Relaxed crystal structures

CdAl2Se4 (I-4), relaxed in rev-vdW-DF2:
{"group": "I-4", "cell": {"a": 5.776, "c": 10.802}, "sites": [["Cd", "2a", 0, 0, 0], ["Al", "2b", 0, 0, 0.5], ["Al", "2c", 0, 0.5, 0.25], ["Se", "8g", 0.2757, 0.2611, 0.1395]]}

MgCd3Se4 (P-43m), relaxed in rev-vdW-DF2:
{"group": "P-43m", "cell": {"a": 6.099}, "sites": [["Mg", "1a", 0, 0, 0], ["Cd", "3c", 0, 0.5, 0.5], ["Se", "4e", 0.2447, 0.2447, 0.2447]]}

Ga3AlSe4 (P3m1), relaxed in rev-vdW-DF2:
{"group": "P3m1", "cell": {"a": 3.788, "c": 16.09}, "sites": [["Se", "1b", "1/3", "2/3", 0], ["Ga", "1a", 0, 0, 0.0739], ["Ga", "1a", 0, 0, 0.2265], ["Se", "1b", "1/3", "2/3", 0.2998], ["Se", "1c", "2/3", "1/3", 0.4979], ["Ga", "1b", "1/3", "2/3", 0.5723], ["Al", "1b", "1/3", "2/3", 0.7277], ["Se", "1c", "2/3", "1/3", 0.7989]]}

MgCd3Se4 (I-42m), relaxed in rev-vdW-DF2:
{"group": "I-42m", "cell": {"a": 6.099, "c": 12.194}, "sites": [["Mg", "2a", 0, 0, 0], ["Cd", "2b", 0, 0, 0.5], ["Cd", "4d", 0, 0.5, 0.25], ["Se", "8i", 0.2442, 0.2442, 0.1224]]}
